Relaxed structures: amorphous SiO2/HfO2 with an oxide layer of 50% Be and 50% Li

Each slab has the added oxide between SiO2 below and HfO2 above. Learned potentials melted, quenched and relaxed it. DFT then relaxed only its middle, for up to 12 steps.

A slab (Be4Hf24Li4O102Si24), relaxed in r2SCAN:
158
Lattice="10.5 0 0 0 10.5 0 0 0 28" pbc="T T F"
O 7.487 4.775 5.432
O 4.785 4.361 5.541
O 6.222 2.207 5.704
O 2.153 3.563 5.901
O 9.976 4.324 5.866
O 9.567 6.902 5.897
Si 6.265 3.812 5.99
O 1.538 8.068 6.117
O 0.274 1.742 6.191
Si 8.825 5.439 6.195
O 9.984 9.557 6.286
O 6.051 10.086 6.264
O 8.296 1.01 6.358
Si 0.625 3.317 6.436
Si 3.409 4.463 6.424
O 2.889 5.972 6.446
O 4.306 8.141 6.521
Si 10.488 8.053 6.635
Si 6.728 1.001 6.688
Si 9.77 0.587 6.779
Si 2.859 7.511 6.886
Si 5.507 8.925 7.268
O 6.395 3.799 7.611
O 8.242 5.737 7.682
O 6.797 7.999 7.705
O 0.604 3.731 7.99
O 3.838 4.085 7.958
O 6.477 1.127 8.316
O 0.049 7.833 8.287
O 9.853 0.628 8.386
Si 7.15 6.618 8.499
O 2.609 7.785 8.47
Si 5.287 4.387 8.62
O 4.895 9.647 8.586
O 5.663 5.964 8.687
Si 1.301 8.171 9.3
Si 5.662 0.25 9.464
O 1.307 9.778 9.527
Si 0.857 3.505 9.558
Si 0.379 0.586 9.657
O 1.254 1.934 9.75
O 7.942 7.011 9.843
O 2.107 4.395 10.012
O 4.879 4.105 10.175
O 4.612 1.174 10.269
O 10.01 3.922 10.363
O 6.677 9.883 10.505
O 1.331 7.37 10.687
Li 8.574 9.742 10.792
Si 3.437 4.356 10.939
O 9.977 0.44 10.977
O 7.661 4.84 11.285
Si 7.79 6.472 11.351
Si 8.922 3.816 11.582
O 4.463 9.06 11.571
Si 3.916 1.498 11.713
O 3.332 5.786 11.714
O 8.529 2.272 11.767
O 3.311 3.002 11.829
Si 6.006 8.933 11.759
O 6.575 7.412 11.888
Si 2.113 6.863 12.048
O 2.759 0.448 12.22
O 9.107 6.822 12.211
Si 9.542 1.149 12.496
Be 3.404 9.33 12.705
O 5.1 1.431 12.818
O 1.029 6.026 12.926
O 0.479 1.704 13.046
O 9.559 4.353 12.975
O 2.515 8.083 12.984
O 9.071 10.135 13.037
O 6.511 9.686 13.15
Be 1.78 0.899 13.348
Si 9.959 5.896 13.267
Si 5.365 0.197 13.824
O 4.114 9.767 14.111
O 8.857 1.762 14.167
Hf 8.193 0.009 14.83
O 9.672 6.32 14.77
O 1.833 0.793 14.874
O 6.215 0.781 15.071
Li 0.824 7.407 15.245
Li 4.099 8.143 15.206
Hf 0.134 1.962 15.252
O 9.658 0.388 16.126
O 2.068 3.41 16.298
O 10.092 3.549 16.331
Be 3.529 2.876 16.444
O 1.264 8.797 16.423
O 7.621 4.286 16.62
O 4.26 6.661 16.551
O 7.595 6.797 16.586
O 7.393 9.568 16.551
O 4.449 4.093 16.717
Hf 9.308 5.582 16.699
O 0.894 6.122 16.715
O 4.23 9.338 16.693
Hf 2.423 10.444 16.704
O 3.929 1.428 16.84
Hf 5.712 0.272 17.085
Hf 2.706 5.326 17.088
Hf 6.011 5.512 17.108
O 1.028 1.211 17.447
Be 9.908 0.468 17.776
O 6.396 1.807 18.019
O 9.486 7.094 18.141
Hf 7.755 8.249 18.11
Hf 0.642 3.098 18.151
Hf 0.83 7.99 18.228
Hf 7.852 3.089 18.276
Hf 4.24 8.07 18.295
O 9.387 1.819 18.402
Li 4.837 2.966 18.517
O 2.578 6.919 18.508
O 6.01 7.069 18.473
O 9.553 4.451 18.623
O 2.495 9.554 18.642
O 9.629 9.602 18.558
O 2.297 4.256 18.707
O 6.184 4.408 18.746
O 5.948 9.581 18.695
O 0.768 3.171 20.339
O 4.271 3.168 20.337
O 7.765 3.17 20.336
O 0.773 8.421 20.343
O 4.266 8.419 20.336
O 7.767 8.419 20.339
O 0.768 0.449 20.535
O 4.266 0.447 20.535
O 7.768 0.446 20.533
O 0.769 5.699 20.533
O 4.269 5.696 20.531
O 7.769 5.698 20.533
Hf 2.518 4.584 20.819
Hf 6.017 4.584 20.82
Hf 9.518 4.586 20.821
Hf 2.517 9.834 20.825
Hf 6.016 9.835 20.821
Hf 9.518 9.836 20.824
Hf 0.768 1.922 21.923
Hf 4.268 1.922 21.924
Hf 7.767 1.922 21.921
Hf 0.77 7.17 21.925
Hf 4.269 7.171 21.921
Hf 7.769 7.171 21.924
O 2.516 0.775 22.35
O 6.018 0.776 22.346
O 9.517 0.777 22.348
O 2.519 3.217 22.295
O 6.018 3.219 22.297
O 9.515 3.218 22.294
O 2.52 6.023 22.346
O 6.019 6.025 22.345
O 9.519 6.025 22.348
O 2.521 8.466 22.301
O 6.015 8.468 22.296
O 9.517 8.467 22.299

A slab (Be4Hf24Li4O102Si24), relaxed in r2SCAN:
158
Lattice="10.5 0 0 0 10.5 0 0 0 28" pbc="T T F"
O 8.751 1.072 5.432
O 0.899 1.515 5.549
O 9.747 3.645 5.64
O 7.981 8.925 5.71
O 6.188 0.344 5.91
O 9.071 6.394 5.916
O 3.649 1.097 5.964
Si 9.928 2.061 6.02
Si 7.746 10.481 6.15
O 7.373 4.471 6.289
Si 8.949 4.845 6.422
Si 2.13 1.106 6.548
Si 8.864 7.868 6.591
O 10.311 8.581 6.67
Si 5.07 1.144 6.763
O 5.533 2.681 6.929
O 1.906 10.106 7.124
Si 6.373 3.944 7.439
O 9.815 1.931 7.649
O 2.064 2.247 7.681
O 8.029 0.079 7.755
O 5.334 5.141 7.78
Si 0.784 9.171 7.807
O 9.45 4.824 7.978
O 8.181 7.773 8.076
O 4.922 0.519 8.263
O 1.421 7.861 8.493
Si 9.256 0.728 8.588
O 7.304 3.575 8.733
O 10.433 10.126 8.82
O 3.167 4.187 8.93
Si 4.35 5.271 9.049
Si 2.384 2.801 9.144
O 3.718 6.763 9.128
Si 8.498 4.498 9.276
O 3.292 9.412 9.531
Si 8.187 7.399 9.62
Si 2.69 7.913 9.587
Si 4.121 0.302 9.654
O 7.74 5.859 9.755
O 3.255 1.648 9.871
O 9.141 1.512 9.963
O 1.032 2.807 10.062
O 5.176 5.122 10.432
O 7.189 8.33 10.523
O 9.241 3.96 10.583
O 9.43 7.549 10.726
Si 10.113 2.581 10.882
O 5.047 0.205 10.962
O 2.36 7.597 11.155
O 5.362 2.797 11.52
Li 6.383 6.406 11.57
Si 4.755 4.256 11.763
Si 8.3 8.265 11.805
O 7.244 1.104 11.873
Si 5.657 1.285 12.011
O 3.184 4.301 11.964
Li 10.424 6.176 12.077
O 9.837 1.655 12.22
O 0.547 3.755 12.343
O 8.934 9.641 12.286
Be 2.093 3.318 12.371
Si 8.597 0.692 12.604
O 7.684 7.242 12.824
Si 2.471 7.743 12.776
O 5.619 5.077 12.901
O 2.409 2.013 13.075
O 1.06 7.182 13.339
O 2.866 9.223 13.339
O 5.124 1.1 13.511
O 3.684 6.95 13.632
Li 7.87 5.747 13.836
Si 0.062 4.019 13.882
O 9.695 5.407 13.872
O 8.296 0.795 14.189
Hf 3.55 1.813 14.533
O 9.813 2.861 14.703
O 1.387 4.48 14.705
Hf 4.869 5.575 14.696
O 3.985 3.801 14.97
Hf 3.655 8.778 15.12
Hf 0.381 6.623 15.21
Si 8.994 1.632 15.362
O 6.758 5.457 15.389
O 4.02 0.176 15.832
O 1.944 8.12 15.792
O 1.956 1.975 16.023
O 4.672 7.253 15.993
O 9.848 8.052 16.101
O 9.972 0.61 16.16
O 7.962 2.241 16.44
Hf 2.381 3.961 16.469
O 9.175 5.365 16.65
Si 7.561 5.583 16.807
O 1.298 5.742 16.777
Be 9.921 9.584 16.779
Be 1.892 8.892 17.141
O 7.538 7.161 17.279
O 4.028 2.637 17.422
O 3.958 5.144 17.39
Be 9.085 7.637 17.443
O 3.35 9.056 17.645
O 0.799 9.756 17.627
Hf 0.805 1.379 17.702
O 6.728 4.474 17.801
Hf 4.205 0.53 17.888
O 1.189 3.428 18.006
Hf 3.983 7.147 18.023
O 8.834 9.224 17.952
O 5.851 9.914 18.117
Hf 7.949 2.626 18.365
Hf 0.105 5.204 18.38
Hf 4.926 3.864 18.617
Hf 7.149 8.668 18.715
O 2.465 1.061 18.825
O 9.496 1.416 18.804
O 9.627 6.936 18.849
O 5.946 2.036 18.894
O 9.18 4 18.879
O 2.329 6.698 18.95
O 5.728 7.066 18.954
Li 0.133 9.02 19.211
O 0.638 5.244 20.516
O 4.13 5.236 20.513
O 7.631 5.238 20.511
O 0.63 10.493 20.511
O 4.131 10.488 20.509
O 7.635 10.487 20.509
O 0.633 2.521 20.702
O 4.133 2.514 20.706
O 7.634 2.514 20.705
O 0.634 7.769 20.705
O 4.133 7.763 20.707
O 7.634 7.764 20.706
Hf 2.381 1.403 20.991
Hf 5.882 1.401 20.993
Hf 9.385 1.401 20.994
Hf 5.883 6.65 20.996
Hf 2.383 6.651 21
Hf 9.385 6.652 20.995
Hf 0.634 3.987 22.097
Hf 4.132 3.986 22.096
Hf 7.634 3.985 22.094
Hf 0.634 9.239 22.095
Hf 4.134 9.237 22.093
Hf 7.635 9.236 22.094
O 2.381 0.031 22.464
O 5.883 0.029 22.465
O 9.381 0.03 22.469
O 2.381 2.837 22.52
O 5.883 2.837 22.519
O 9.385 2.838 22.522
O 2.383 5.28 22.476
O 5.881 5.278 22.469
O 9.38 5.279 22.466
O 2.383 8.091 22.523
O 5.884 8.088 22.52
O 9.385 8.088 22.522

A slab (Be4Hf24Li4O102Si24), relaxed in r2SCAN:
158
Lattice="10.5 0 0 0 10.5 0 0 0 28" pbc="T T F"
O 8.5 3.417 5.113
O 6.526 1.433 5.631
Si 7.221 2.867 6.032
O 3.839 0.305 6.201
O 5.876 3.805 6.245
Si 9.366 3.855 6.502
Si 5.399 0.698 6.597
O 0.466 3.497 6.722
O 9.153 5.465 6.654
O 6.089 9.77 6.865
O 1.533 9.385 7.052
Si 2.679 0.043 7.348
O 3.312 3.668 7.345
O 8.234 2.994 7.384
O 7.688 7.738 7.443
O 1.906 1.447 7.58
Si 1.785 3.06 7.647
Si 4.943 3.433 7.556
O 5.182 1.82 7.787
Si 8.811 6.591 7.775
O 10.291 7.312 7.967
Si 6.584 8.789 8.032
Si 1.046 8.331 8.231
O 5.672 4.279 8.735
O 2.461 7.602 8.674
O 5.242 8.067 8.655
O 3.459 9.999 8.694
O 8.081 5.749 8.973
O 1.367 3.552 9.143
O 7.314 9.8 9.081
Si 3.756 8.474 9.226
O 0.505 9.265 9.445
Si 7.053 4.617 9.553
O 7.961 3.309 9.854
Si 7.608 10.092 10.648
Si 1.269 3.296 10.739
O 3.857 8.549 10.812
O 10.465 7.031 10.934
Si 10.354 8.65 10.858
O 6.529 5.154 10.972
O 8.813 9.075 10.993
O 10.276 2.657 11.088
O 8.11 1.074 11.161
O 2.579 2.452 11.219
Si 8.637 2.652 11.15
O 1.36 4.778 11.381
O 6.29 9.689 11.479
Si 4.763 9.316 11.926
Si 0.603 6.005 12.062
O 4.08 0.25 12.245
O 0.468 9.223 12.305
O 8.011 3.497 12.418
Si 3.004 1.506 12.512
Si 6.72 4.59 12.481
O 1.652 0.809 12.871
O 1.604 6.962 12.893
Be 0.329 0.251 12.954
O 4.903 8.136 13.031
O 5.515 3.78 13.053
O 9.978 5.456 13.088
O 6.831 6.06 13.267
Li 7.945 1.013 13.748
Si 1.009 8.263 13.675
O 9.761 0.862 13.84
O 3.548 2.267 13.82
Si 5.782 7.124 13.972
Li 8.526 6.841 14.089
Be 4.612 3.339 14.15
O 10.108 8.051 14.465
O 10.386 3.248 14.557
O 6.873 8.162 14.632
O 2.127 8.881 14.585
Li 3.11 0.007 14.712
Si 10.157 4.852 14.653
O 4.819 6.457 15.045
Si 10.387 1.726 15.086
O 7.707 0.031 15.282
O 8.739 5.31 15.29
O 0.979 5.505 15.301
Li 3.15 7.397 15.278
O 5.005 10.116 15.393
O 1.285 1.045 15.509
Si 6.485 9.514 15.454
O 4.54 3.765 15.627
Be 10.1 8.161 15.984
Be 3.339 2.907 16.063
O 9.599 1.654 16.55
O 3.336 1.517 16.923
Hf 4.979 5.419 16.923
O 10.159 9.46 16.942
O 2.494 3.821 16.993
O 3.081 6.513 17.044
O 6.639 6.629 17.017
O 10 6.978 16.972
O 6.621 9.262 17.106
O 6.7 4.15 17.159
Hf 1.446 0.13 17.302
O 6.494 1.329 17.269
O 10.062 4.296 17.309
Hf 1.296 5.452 17.314
O 3.055 9.416 17.272
Hf 8.259 0.303 17.356
Hf 8.308 5.442 17.353
Hf 4.806 0.211 17.537
O 1.208 1.647 18.575
Hf 3.033 2.829 18.698
Hf 6.513 2.832 18.657
Hf 10.032 2.893 18.688
Hf 3.11 7.899 18.658
Hf 6.576 7.897 18.679
Hf 10.069 8.13 18.703
O 8.391 1.69 18.832
O 4.687 4.164 18.843
O 4.853 6.843 18.761
O 1.287 6.928 18.823
O 8.355 6.892 18.904
O 4.73 1.627 19.03
O 8.359 9.481 19.018
O 8.285 4.194 19.139
O 4.878 9.378 19.104
O 1.203 9.478 19.104
O 1.334 4.185 19.175
O 3.046 3.051 20.776
O 6.542 3.055 20.779
O 10.048 3.059 20.775
O 3.047 8.303 20.768
O 6.547 8.306 20.772
O 10.046 8.308 20.776
O 3.048 0.329 20.97
O 6.549 0.334 20.965
O 10.048 0.335 20.962
O 3.046 5.577 20.964
O 6.548 5.581 20.966
O 10.045 5.585 20.973
Hf 1.294 4.466 21.259
Hf 4.796 4.462 21.258
Hf 8.297 4.469 21.26
Hf 1.297 9.717 21.254
Hf 4.798 9.716 21.254
Hf 8.298 9.717 21.255
Hf 3.047 1.8 22.361
Hf 6.548 1.8 22.36
Hf 10.048 1.802 22.357
Hf 3.048 7.05 22.351
Hf 6.548 7.053 22.355
Hf 10.047 7.055 22.361
O 1.293 3.094 22.733
O 4.793 3.095 22.737
O 8.299 3.094 22.73
O 1.299 8.345 22.727
O 4.796 8.345 22.726
O 8.296 8.347 22.728
O 1.296 0.651 22.783
O 4.8 0.653 22.782
O 8.298 0.652 22.782
O 1.299 5.904 22.784
O 4.797 5.904 22.778
O 8.295 5.905 22.789

A slab (Be4Hf24Li4O102Si24), relaxed in r2SCAN:
158
Lattice="10.5 0 0 0 10.5 0 0 0 27" pbc="T T F"
O 1.021 2.878 5.116
O 8.848 3.365 5.096
O 9.662 0.844 5.246
O 8.934 8.699 5.243
O 3.728 3.622 5.282
O 1.872 5.429 5.303
O 8.555 5.945 5.325
O 5.6 1.878 5.584
Si 10.038 2.383 5.636
O 6.349 4.383 5.578
Si 2.183 3.877 5.711
Si 7.954 4.515 5.842
O 3.03 7.819 5.93
Si 5.149 3.364 6.03
Si 9.135 7.288 6.045
Si 8.817 10.15 5.978
O 4.617 9.996 6.098
O 7.244 10.468 6.095
O 0.26 7.228 6.223
Si 1.817 6.752 6.258
Si 5.798 0.552 6.475
Si 4.233 8.568 6.765
O 5.679 7.827 6.96
O 10.024 2.492 7.264
O 2.139 3.711 7.332
O 8.223 7.359 7.404
O 8.171 4.303 7.457
O 9.385 9.998 7.479
O 4.959 3.397 7.657
O 2.187 6.271 7.769
O 5.723 0.973 8.057
Si 6.803 7.678 8.129
Si 9.48 3.697 8.206
O 0.044 4.913 8.308
O 3.749 8.803 8.279
O 1.15 9.013 8.277
Si 1.66 4.864 8.365
Si 5.474 2.412 8.825
Si 10.202 9.527 8.761
O 6.256 6.327 8.903
O 7.087 8.735 9.331
Si 2.486 8.881 9.251
O 6.904 2.814 9.452
O 9.592 8.183 9.516
O 9.265 3.128 9.695
O 2.183 4.878 9.891
O 10.145 0.112 9.986
O 4.445 2.655 10.094
O 2.256 7.557 10.113
O 2.871 10.083 10.252
Si 8.237 8.19 10.391
Si 6.154 6.281 10.507
Si 7.966 2.771 10.7
Si 1.876 6.18 10.862
O 7.719 6.723 10.954
O 5.602 4.884 11.071
O 5.154 7.419 11.059
O 8.078 1.163 11.255
Li 9.415 5.31 11.26
Si 9.351 0.094 11.415
Si 4.996 3.416 11.445
O 0.467 6.14 11.546
O 8.475 9.213 11.612
O 5.064 0.263 11.781
Si 3.501 10.312 11.755
Be 6.305 1.063 11.91
O 6.331 2.594 11.874
O 8.487 3.77 11.89
O 2.993 6.207 12.086
Si 4.1 7.381 12.291
O 2.444 0.69 12.547
O 3.461 8.836 12.51
O 10.238 0.289 12.722
O 4.033 3.448 12.737
Be 1.228 0.236 13.303
Li 1.307 6.058 13.251
O 4.862 7.063 13.657
Hf 8.136 3.669 13.882
O 1.834 4.282 13.884
Si 3.174 3.446 14.127
O 6.748 4.939 14.073
O 7.341 1.869 14.244
O 9.813 4.856 14.18
Li 9.787 9.772 14.456
O 0.99 7.284 14.738
O 2.771 2.078 14.845
Be 0.625 4.216 14.759
O 1.168 10.203 14.798
Li 4.687 8.676 14.874
Hf 5.339 5.775 15.079
O 4.105 4.11 15.347
O 8.667 7.689 15.434
Hf 10.048 6.353 15.645
O 8.451 3.328 16.021
O 3.547 7.043 16.05
O 6.039 7.392 16.036
O 8.728 10.439 16.043
O 3.517 9.941 16.055
O 6.175 10.295 16.107
Hf 2.047 0.916 16.222
Hf 7.361 1.534 16.172
Hf 1.971 8.292 16.233
O 0.526 4.417 16.276
Hf 7.423 8.747 16.602
O 0.438 1.809 17.131
O 5.675 5.142 17.108
O 5.741 2.041 17.291
O 0.558 7.148 17.265
O 1.112 9.812 17.328
Hf 9.766 3.486 17.505
Hf 4.44 3.631 17.534
Hf 4.739 10.383 17.617
Hf 9.868 0.065 17.72
Hf 4.705 7.041 17.724
O 3.285 1.635 17.902
O 9.16 5.43 17.994
O 8.548 1.723 18.099
O 5.931 8.745 18.11
O 3.413 5.249 18.219
O 3.37 8.64 18.162
O 8.725 8.839 18.152
Be 10.092 6.642 18.316
O 4.583 0.006 19.789
O 9.83 0.003 19.769
O 4.581 3.504 19.788
O 9.831 3.498 19.773
O 4.584 7 19.787
O 9.831 7.003 19.771
O 2.055 0.002 19.976
O 2.057 3.498 19.979
O 7.302 3.5 19.966
O 2.058 7.003 19.978
O 7.303 6.999 19.963
O 7.302 10.499 19.973
Hf 8.419 8.749 20.25
Hf 3.173 1.75 20.274
Hf 8.42 1.75 20.251
Hf 8.421 5.249 20.251
Hf 3.174 5.251 20.271
Hf 3.172 8.753 20.27
Hf 0.579 -0.001 21.359
Hf 0.583 3.497 21.361
Hf 5.839 3.499 21.367
Hf 0.582 7 21.358
Hf 5.84 6.997 21.366
Hf 5.838 10.498 21.37
O 9.788 1.749 21.726
O 4.544 1.754 21.747
O 4.543 5.251 21.747
O 9.789 5.251 21.725
O 4.543 8.753 21.742
O 9.787 8.755 21.724
O 1.73 1.747 21.795
O 6.987 1.751 21.784
O 1.729 5.25 21.788
O 6.987 5.25 21.782
O 6.986 8.744 21.784
O 1.728 8.75 21.791

A slab (Be4Hf24Li4O102Si24), relaxed in r2SCAN:
158
Lattice="10.5 0 0 0 10.5 0 0 0 27" pbc="T T F"
O 0.013 8.662 5.044
O 0.058 4.29 5.052
O 8.322 10.027 5.123
O 9.067 2.102 5.161
O 1.52 6.485 5.295
O 8.272 7.332 5.318
O 6.614 1.457 5.442
O 2.605 4.09 5.418
O 2.578 8.879 5.384
O 8.034 4.657 5.515
Si 9.26 3.594 5.721
Si 9.034 8.709 5.694
Si 8.101 0.973 5.797
Si 1.323 4.971 5.792
Si 1.286 8.006 5.773
O 4.821 10.1 5.808
O 4.25 2.17 5.902
O 4.728 7.453 5.939
O 4.949 4.838 6.24
Si 3.943 8.838 6.234
Si 5.319 1.043 6.298
Si 3.852 3.66 6.33
Si 8.076 6.075 6.322
Si 5.199 6.271 6.944
O 6.773 6.34 7.205
O 9.481 3.463 7.338
O 9.126 8.83 7.319
O 8.233 0.871 7.42
O 1.112 4.947 7.42
O 9.29 6.03 7.403
O 1.049 8.034 7.385
O 3.565 8.89 7.813
O 5.707 0.946 7.888
O 3.523 3.583 7.89
Si 10.117 4.784 8.043
Si 10.39 8.672 8.321
O 4.507 6.543 8.392
Si 7.152 0.854 8.639
O 1.491 1.993 8.667
O 0.274 10.207 8.74
Si 3.822 7.901 9.094
Si 2.776 2.931 9.168
O 6.933 2.186 9.544
O 7.66 10.067 9.525
Si 0.706 0.952 9.629
O 10.015 4.654 9.633
O 9.668 8.079 9.641
O 4.093 2.381 9.991
O 2.569 7.46 10.043
O 4.648 8.899 10.107
O 1.897 3.793 10.246
O 10.2 2.048 10.323
Si 5.615 2.168 10.517
Si 8.509 8.969 10.459
Si 0.298 3.562 10.57
O 1.666 0.408 10.799
O 5.651 0.648 11.124
O 7.492 7.901 11.117
Si 4.824 9.799 11.432
Li 8.013 6.137 11.593
Si 2.529 7.016 11.648
O 6.104 3.071 11.731
O 9.276 9.711 11.661
O 1.225 6.087 11.83
O 3.927 6.211 11.873
O 10.435 3.871 12.109
O 3.533 10.358 12.343
Si 2.029 0.645 12.354
Be 6.91 8.197 12.524
Be 5.934 4.215 12.635
O 6.403 5.709 12.644
O 5.558 8.971 12.589
Li 6.887 1.508 12.763
O 2.393 2.174 12.754
O 2.521 8.123 12.802
Si 0.288 5.301 12.888
O 9.401 6.091 13.035
Si 4.854 5.982 13.189
O 0.875 0.176 13.387
O 4.642 4.373 13.531
Li 0.652 2.76 13.742
Hf 9.306 9.74 13.681
O 8.146 0.711 13.838
O 7.846 8.072 13.8
O 5.737 1.807 14.243
Hf 3.89 2.429 14.15
O 0.995 4.769 14.219
Be 8.527 6.643 14.154
Hf 3.756 9.022 14.19
O 4.786 7.144 14.289
O 3.253 0.564 14.863
O 10.41 9.418 15.349
O 5.406 9.502 15.312
O 8.242 6.096 15.537
Hf 6.852 0.84 15.62
O 0.702 2.258 15.638
O 3.303 3.294 15.708
Hf 1.355 0.331 15.82
O 2.592 8.889 15.885
Hf 6.514 7.691 15.964
O 7.913 9.676 16.002
Hf 1.759 4.43 16.102
O 2.564 6.252 16.062
O 8.049 2.337 16.189
Li 7.069 4.493 16.22
O 5.682 5.812 16.406
Be 1.867 7.579 16.729
O 10.404 4.366 16.998
O 0.171 7.536 17.129
Hf 9.712 2.407 17.212
Hf 9.396 9.154 17.236
Hf 4.215 9.977 17.233
O 10.314 0.46 17.319
O 5.751 0.74 17.331
O 5.023 8.064 17.331
O 7.892 7.703 17.41
O 2.429 0.569 17.548
Hf 9.203 6.034 17.468
Hf 4.125 6.195 17.532
O 2.823 4.572 17.983
O 7.804 4.577 18.014
O 2.626 7.536 18.177
O 8.695 1.9 18.944
O 0.767 2.41 19.069
O 3.827 10.031 19.209
O 0.507 5.657 19.279
O 8.789 6.711 19.334
O 5.372 5.925 19.45
O 8.961 9.542 19.39
O 6.277 9.3 19.531
Hf 2.165 0.749 19.731
Hf 1.88 4.094 19.696
Hf 6.864 4.407 19.717
Hf 7.306 0.645 19.799
O 6.169 2.485 19.871
Hf 1.772 7.356 19.953
O 1.314 9.325 20.067
O 3.192 2.645 20.223
Hf 7.443 7.829 20.478
Hf 9.863 2.33 20.641
O 2.808 5.551 20.702
O 8.497 3.825 20.763
Hf 9.652 5.638 20.859
Hf 4.651 9.465 20.934
Hf 10.036 9.609 21.1
O 7.374 5.901 21.165
O 3.355 7.879 21.16
O 8.686 0.787 21.307
O 0.684 0.881 21.252
Hf 4.779 2.236 21.304
O 0.46 4.019 21.284
Hf 4.662 6.138 21.265
O 0.235 7.298 21.345
O 5.97 0.546 21.425
O 3.457 0.527 21.464
O 5.74 7.851 21.698
O 5.109 4.186 21.779
O 8.502 8.587 21.871

A slab (Be4Hf24Li4O102Si24), relaxed in r2SCAN:
158
Lattice="10.5 0 0 0 10.5 0 0 0 27" pbc="T T F"
O 4.976 3.59 5.117
O 7.311 4.863 5.169
O 5.118 6.359 5.178
O 6.064 8.851 5.229
O 5.819 0.955 5.319
O 8.28 0.032 5.45
O 8.697 2.614 5.423
O 0.345 1.408 5.496
O 3.318 1.573 5.596
Si 5.746 4.946 5.634
O 3.46 8.271 5.832
Si 4.845 2.131 5.869
O 9.864 5.05 5.927
Si 5.002 7.804 5.907
Si 6.719 10.214 5.854
Si 9.296 1.217 5.999
Si 8.514 4.124 5.981
Si 1.825 1.175 6.173
O 1.703 10.051 6.179
O 1.164 7.209 6.384
Si 2.095 8.552 6.659
Si 0.31 5.913 6.958
O 5.679 4.941 7.266
O 5.481 2.404 7.379
O 1.847 2.175 7.462
O 7.958 3.794 7.478
O 5.318 7.782 7.507
O 6.62 9.999 7.492
O 9.252 0.925 7.629
O 1.253 4.799 7.691
Si 6.4 3.652 7.95
O 9.771 6.56 7.984
O 2.117 8.838 8.258
Si 1.799 3.466 8.44
Si 5.643 9.071 8.441
O 8.858 8.914 8.658
O 4.357 10.012 8.758
Si 8.755 0.123 8.962
O 3.228 3.675 9.13
Si 9.405 7.508 9.263
Si 2.976 9.45 9.436
O 6.657 3.517 9.538
O 7.383 0.957 9.57
O 0.867 2.745 9.597
O 6.393 8.685 9.82
O 2.156 0.218 10.031
O 9.98 0.45 9.994
O 8.419 6.486 10.065
Si 0.862 1.238 10.277
O 3.331 8.096 10.287
Si 6.529 2.143 10.412
O 0.004 7.973 10.398
O 4.883 2.415 10.742
Si 3.815 3.717 10.656
O 4.142 5.374 10.679
Si 3.21 6.672 11.072
O 1.64 6.272 11.285
Si 6.65 8.843 11.44
Si 8.192 6.266 11.658
O 0.997 1.607 11.833
Si 0.478 7.304 11.815
O 7.782 9.951 11.833
O 7.067 2 11.942
O 2.842 3.555 11.917
O 7.157 7.435 12.062
O 5.296 9.272 12.123
O 7.727 4.872 12.233
O 9.676 6.502 12.407
Li 4.351 0.34 12.53
Be 1.567 2.945 12.455
O 3.694 7.043 12.549
Si 7.732 0.745 12.847
O 1.006 8.29 12.995
Be 4.424 8.422 13.128
Be 0.231 1.336 13.197
O 9.193 1.205 13.253
Be 6.979 4.067 13.298
O 3.309 9.546 13.349
O 0.682 3.069 13.709
O 5.506 4.28 13.775
Si 1.854 9.37 13.939
O 1.029 0.268 14.047
Hf 4.143 5.65 13.972
O 6.773 0.503 14.141
Li 9.176 5.222 14.075
O 5.173 7.434 14.272
Li 9.241 2.648 14.372
O 7.753 3.693 14.592
O 2.447 5.117 14.793
Hf 1.195 3.782 15.592
O 2.058 9.085 15.56
O 10.183 5.229 15.72
O 2.378 2.025 15.815
O 10.22 2.137 15.94
O 10.106 9.399 15.942
O 5.285 2.2 15.986
Hf 6.268 4.029 15.958
O 4.787 5.575 15.959
O 4.766 9.288 15.985
Hf 6.137 0.289 16.067
Hf 5.928 7.469 16.1
Hf 0.967 0.451 16.181
O 7.354 6.021 16.285
Li 0.755 7.699 16.35
O 7.274 8.89 16.362
O 7.754 0.702 17.164
O 7.71 3.733 17.331
Hf 9.046 5.504 17.332
Hf 3.693 2.154 17.387
O 2.369 3.985 17.361
O 2.376 7.277 17.428
Hf 3.397 9.061 17.419
Hf 8.918 9.315 17.408
Hf 9.017 2.235 17.539
Hf 3.465 5.602 17.546
O 2.395 0.292 17.63
O 9.758 7.395 17.808
O 4.949 0.471 17.902
O 4.908 3.913 17.917
O 4.939 7.413 17.897
O 10.208 0.457 17.966
O 10.195 3.905 17.998
O 3.735 2.159 19.578
O 8.986 2.155 19.578
O 3.737 5.652 19.573
O 8.985 5.657 19.573
O 3.735 9.169 19.571
O 8.983 9.168 19.569
O 1.01 2.158 19.777
O 6.261 2.154 19.767
O 1.008 5.655 19.77
O 6.259 5.65 19.774
O 1.008 9.159 19.767
O 6.257 9.154 19.77
Hf 5.142 0.405 20.059
Hf 10.392 0.407 20.062
Hf 5.142 3.901 20.064
Hf 10.394 3.904 20.065
Hf 5.148 7.403 20.061
Hf 10.395 7.407 20.057
Hf 2.479 2.156 21.164
Hf 7.725 2.152 21.16
Hf 2.48 5.655 21.156
Hf 7.73 5.651 21.159
Hf 2.479 9.159 21.154
Hf 7.73 9.156 21.156
O 3.768 0.407 21.533
O 9.017 0.404 21.534
O 3.77 3.906 21.537
O 9.018 3.906 21.533
O 3.772 7.408 21.526
O 9.022 7.408 21.526
O 1.326 0.404 21.588
O 6.575 0.405 21.585
O 1.329 3.908 21.591
O 6.578 3.9 21.589
O 1.333 7.407 21.579
O 6.583 7.402 21.585
